Relaxed structures: Pnma MoGe2(100) on P21/c La2SiO5(010)

4 cells of MoGe2(100) on 2 of La2SiO5(010), with [01-1] along [100]; the film is strained by +4.4% and −0.1% in the plane and −1.0% along its normal. The learned potential PET-MAD placed the film on the substrate, for up to three pairs of terminations. DFT then relaxed up to 6 Å on each side of the interface, with the rest of the substrate held and the rest of the film rigid, and the same atoms of each slab alone.

The interface (64 Ge, 40 La, 32 Mo, 100 O and 20 Si atoms), relaxed in r2SCAN+rVV10:
256
Lattice="-2.962 8.7938 0 -14.0234 0 0 0 0 44.8" pbc="T T F"
O -14.304 3.738 6.814
O -7.292 3.738 6.814
O -14.206 1.078 7.601
O -7.194 1.078 7.601
O -12.997 7.808 7.611
O -5.986 7.808 7.611
La -15.125 8.633 7.658
La -8.114 8.633 7.658
La -13.105 5.48 7.861
La -6.093 5.48 7.861
Si -14.403 2.646 7.968
Si -7.391 2.646 7.968
O -15.271 6.298 8.046
O -8.259 6.298 8.046
O -10.758 5.423 8.398
O -3.746 5.423 8.398
O -8.732 2.623 8.967
O -1.72 2.623 8.967
O -13.217 3.132 9.026
O -6.206 3.132 9.026
Si -9.469 6.111 9.116
Si -2.457 6.111 9.116
La -8.865 0.142 9.293
La -1.853 0.142 9.293
O -11.228 0.94 9.415
O -4.216 0.94 9.415
O -9.674 7.703 9.528
O -2.663 7.703 9.528
La -10.927 3.392 9.807
La -3.915 3.392 9.807
O -9.116 5.214 10.416
O -2.104 5.214 10.416
O -12.694 5.254 10.452
O -5.683 5.254 10.452
La -14.498 3.397 11.174
La -7.487 3.397 11.174
O -7.677 0.999 11.335
O -0.666 0.999 11.335
O -13.076 7.767 11.311
O -6.064 7.767 11.311
La -12.448 0.075 11.358
La -5.437 0.075 11.358
Si -12.902 6.204 11.732
Si -5.89 6.204 11.732
O -12.306 2.571 11.786
O -5.294 2.571 11.786
O -9.832 3.191 12.05
O -2.82 3.191 12.05
O -14.154 5.59 12.59
O -7.142 5.59 12.59
O -11.675 6.218 12.84
O -4.664 6.218 12.84
Si -11.109 2.626 12.894
Si -4.097 2.626 12.894
La -11.579 8.693 13.245
La -4.567 8.693 13.245
O -10.912 1.05 13.303
O -3.9 1.05 13.303
O -16.326 7.8 13.258
O -9.314 7.8 13.258
La -9.478 5.372 13.464
La -2.466 5.372 13.464
O -14.853 3.582 14.204
O -11.347 3.582 14.165
O -7.841 3.582 14.204
O -4.335 3.582 14.165
La -12.984 5.372 14.906
La -5.972 5.372 14.906
O -7.406 1.05 15.067
O -0.394 1.05 15.067
O -12.82 7.8 15.112
O -5.808 7.8 15.112
La -15.085 8.693 15.125
La -8.073 8.693 15.125
Si -14.614 2.626 15.476
Si -7.603 2.626 15.476
O -15.181 6.218 15.53
O -8.17 6.218 15.53
O -10.648 5.59 15.78
O -3.637 5.59 15.78
O -13.349 3.204 16.341
O -6.337 3.204 16.341
O -8.816 2.575 16.591
O -1.804 2.575 16.591
Si -9.383 6.167 16.645
Si -2.371 6.167 16.645
La -8.912 0.101 16.995
La -1.9 0.101 16.995
O -11.177 0.994 17.009
O -4.165 0.994 17.009
O -16.591 7.744 17.054
O -9.579 7.744 17.054
La -11.013 3.422 17.215
La -4.002 3.422 17.215
O -9.144 5.212 17.916
O -2.132 5.212 17.916
O -12.65 5.212 17.955
O -5.638 5.212 17.955
La -14.519 3.422 18.657
La -7.508 3.422 18.657
O -13.085 7.744 18.818
O -6.074 7.744 18.818
La -12.418 0.101 18.876
La -5.406 0.101 18.876
O -7.671 0.994 18.863
O -0.659 0.994 18.863
Si -12.888 6.167 19.226
Si -5.877 6.167 19.226
O -12.322 2.575 19.28
O -5.31 2.575 19.28
O -9.843 3.204 19.53
O -2.831 3.204 19.53
O -14.173 5.612 20.07
O -7.159 5.637 20.077
O -11.693 6.222 20.345
O -4.657 6.221 20.328
Si -11.106 2.61 20.395
Si -4.088 2.595 20.388
O -9.341 7.768 20.75
La -11.568 8.715 20.748
O -10.937 1.043 20.847
O -3.895 1.027 20.804
O -16.292 7.787 20.817
La -4.54 8.713 20.792
La -9.506 5.348 20.945
La -2.481 5.357 20.943
O -7.797 3.546 21.489
O -14.787 3.521 21.595
O -11.316 3.596 21.644
O -4.299 3.555 21.662
La -13.038 5.351 22.299
La -6.032 5.389 22.305
O -7.299 1.1 22.533
O -14.261 1.032 22.611
O -12.796 7.845 22.689
O -5.769 7.787 22.675
La -8.09 8.592 22.699
Si -7.592 2.698 22.849
La -15.081 8.617 22.754
Si -14.537 2.635 22.935
O -15.232 6.145 23.11
O -8.26 6.068 23.103
O -3.707 5.583 23.203
O -10.787 5.558 23.289
O -13.258 3.322 23.692
O -6.357 3.382 23.659
O -8.934 2.578 23.775
O -1.839 2.501 23.862
Si -2.469 6.036 24.164
Si -9.527 6.161 24.157
La -4.037 3.239 24.301
La -8.734 0.204 24.416
O -4.08 0.977 24.351
O -9.699 7.743 24.406
La -1.935 0.189 24.536
La -11.024 3.377 24.527
O -11.046 0.963 24.677
O -2.67 7.593 24.684
O -2.401 4.979 25.369
O -9.509 5.225 25.477
Ge -11.099 0.934 26.601
Ge -5.318 5.458 26.649
Ge -16.458 7.722 26.703
Ge -7.825 3.024 26.763
Ge -13.859 4.931 26.895
Ge -5.554 0.518 26.956
Ge -2.841 2.523 27.105
Ge -11.468 7.087 27.078
Mo -9.671 5.137 27.597
Mo -2.62 5.19 27.616
Mo -13.963 7.385 27.712
Mo -8.149 0.747 27.788
Mo -12.447 2.926 27.797
Mo -5.379 2.986 27.771
Mo -6.835 7.38 27.768
Mo -1.167 0.758 27.866
Ge -9.886 2.642 28.337
Ge -7.114 4.885 28.373
Ge -4.312 7.026 28.383
Ge -12.677 0.483 28.556
Ge -14.91 3.221 28.777
Ge -9.324 7.494 28.801
Ge -3.628 0.907 28.895
Ge -12.068 5.266 28.853
Ge -15.11 5.986 29.63
Ge -6.563 1.582 29.685
Ge -3.804 3.842 29.651
Ge -12.339 8.196 29.678
Ge -8.917 4.282 30.092
Ge -6.14 6.506 30.137
Ge -11.634 2.11 30.159
Ge -3.397 8.658 30.196
Mo -9.071 1.788 30.838
Mo -13.322 3.978 30.838
Mo -6.32 3.992 30.817
Mo -10.552 6.179 30.816
Mo -3.542 6.171 30.845
Mo -2.052 1.792 30.852
Mo -14.791 8.368 30.857
Mo -7.793 8.377 30.854
Ge -4.641 2.111 31.526
Ge -1.872 4.297 31.523
Ge -13.138 6.479 31.519
Ge -10.369 8.686 31.523
Ge -13.606 1.595 32.008
Ge -10.841 3.794 32.008
Ge -8.076 5.992 32.008
Ge -5.311 8.191 32.008
Ge -10.658 0.96 32.809
Ge -7.893 3.158 32.809
Ge -5.127 5.357 32.809
Ge -16.385 7.555 32.809
Ge -5.608 0.465 33.254
Ge -2.842 2.663 33.254
Ge -14.101 4.862 33.254
Ge -11.335 7.06 33.254
Mo -8.19 0.778 33.924
Mo -1.177 0.781 33.949
Mo -12.435 2.98 33.949
Mo -5.425 2.976 33.924
Mo -9.67 5.178 33.949
Mo -2.659 5.175 33.924
Mo -13.917 7.373 33.924
Mo -6.905 7.377 33.949
Ge -12.611 0.473 34.657
Ge -9.846 2.672 34.657
Ge -7.08 4.87 34.657
Ge -4.315 7.069 34.657
Ge -3.653 0.969 35.149
Ge -14.911 3.168 35.149
Ge -12.146 5.366 35.149
Ge -9.38 7.565 35.149
Ge -6.63 1.635 35.94
Ge -3.865 3.834 35.94
Ge -15.123 6.032 35.94
Ge -12.357 8.23 35.94
Ge -11.654 2.113 36.362
Ge -8.889 4.311 36.362
Ge -6.123 6.51 36.362
Ge -3.358 8.708 36.362
Mo -9.095 1.814 36.967
Mo -2.067 1.8 37.043
Mo -13.325 3.998 37.043
Mo -6.33 4.013 36.967
Mo -10.559 6.197 37.043
Mo -3.565 6.211 36.967
Mo -14.823 8.409 36.967
Mo -7.794 8.395 37.043
Ge -4.664 2.111 37.775
Ge -1.899 4.31 37.775
Ge -13.157 6.508 37.775
Ge -10.392 8.707 37.775
Ge -13.457 1.519 38.06
Ge -10.691 3.718 38.06
Ge -7.926 5.916 38.06
Ge -5.161 8.115 38.06

The strained slab of Pnma MoGe2(100) alone (64 Ge and 32 Mo atoms), relaxed in r2SCAN+rVV10:
96
Lattice="-2.962 8.7938 0 -14.0234 0 0 0 0 25.6" pbc="T T F"
Ge -10.806 1.007 7.075
Ge -8.04 3.206 7.075
Ge -5.275 5.404 7.075
Ge -16.533 7.603 7.075
Ge -5.581 0.434 7.398
Ge -2.816 2.633 7.398
Ge -14.074 4.831 7.398
Ge -11.309 7.03 7.398
Mo -8.174 0.751 8.14
Mo -5.408 2.95 8.14
Mo -2.643 5.148 8.14
Mo -13.901 7.346 8.14
Mo -1.164 0.734 8.184
Mo -12.422 2.932 8.184
Mo -9.657 5.131 8.184
Mo -6.892 7.329 8.184
Ge -12.637 0.436 8.804
Ge -9.871 2.634 8.804
Ge -7.106 4.833 8.804
Ge -4.341 7.031 8.804
Ge -3.627 0.911 9.229
Ge -14.885 3.11 9.229
Ge -12.12 5.308 9.229
Ge -9.354 7.507 9.229
Ge -6.593 1.584 10.05
Ge -3.828 3.782 10.05
Ge -15.086 5.981 10.05
Ge -12.32 8.179 10.05
Ge -11.685 2.085 10.544
Ge -8.92 4.283 10.544
Ge -6.154 6.481 10.544
Ge -3.389 8.68 10.544
Mo -9.076 1.766 11.228
Mo -2.07 1.771 11.245
Mo -13.328 3.97 11.245
Mo -6.311 3.965 11.228
Mo -10.562 6.168 11.245
Mo -3.545 6.163 11.228
Mo -14.803 8.362 11.228
Mo -7.797 8.367 11.245
Ge -4.649 2.084 11.924
Ge -1.884 4.282 11.924
Ge -13.142 6.481 11.924
Ge -10.376 8.679 11.924
Ge -13.614 1.582 12.404
Ge -10.849 3.781 12.404
Ge -8.084 5.979 12.404
Ge -5.318 8.178 12.404
Ge -10.666 0.947 13.205
Ge -7.9 3.145 13.205
Ge -5.135 5.343 13.205
Ge -16.393 7.542 13.205
Ge -5.615 0.452 13.65
Ge -2.85 2.65 13.65
Ge -14.108 4.848 13.65
Ge -11.343 7.047 13.65
Mo -8.198 0.764 14.319
Mo -1.185 0.768 14.344
Mo -12.443 2.967 14.344
Mo -5.432 2.963 14.319
Mo -9.678 5.165 14.344
Mo -2.667 5.161 14.319
Mo -13.925 7.36 14.319
Mo -6.912 7.364 14.344
Ge -12.619 0.46 15.052
Ge -9.853 2.659 15.052
Ge -7.088 4.857 15.052
Ge -4.323 7.056 15.052
Ge -3.661 0.956 15.545
Ge -14.919 3.155 15.545
Ge -12.153 5.353 15.545
Ge -9.388 7.552 15.545
Ge -6.638 1.622 16.336
Ge -3.872 3.82 16.336
Ge -15.13 6.019 16.336
Ge -12.365 8.217 16.336
Ge -11.662 2.099 16.758
Ge -8.896 4.298 16.758
Ge -6.131 6.496 16.758
Ge -3.366 8.695 16.758
Mo -9.103 1.801 17.363
Mo -2.074 1.787 17.439
Mo -13.332 3.985 17.439
Mo -6.337 3.999 17.363
Mo -10.567 6.184 17.439
Mo -3.572 6.198 17.363
Mo -14.83 8.396 17.363
Mo -7.802 8.382 17.439
Ge -4.672 2.098 18.171
Ge -1.906 4.296 18.171
Ge -13.164 6.495 18.171
Ge -10.399 8.693 18.171
Ge -13.464 1.506 18.456
Ge -10.699 3.705 18.456
Ge -7.934 5.903 18.456
Ge -5.168 8.102 18.456
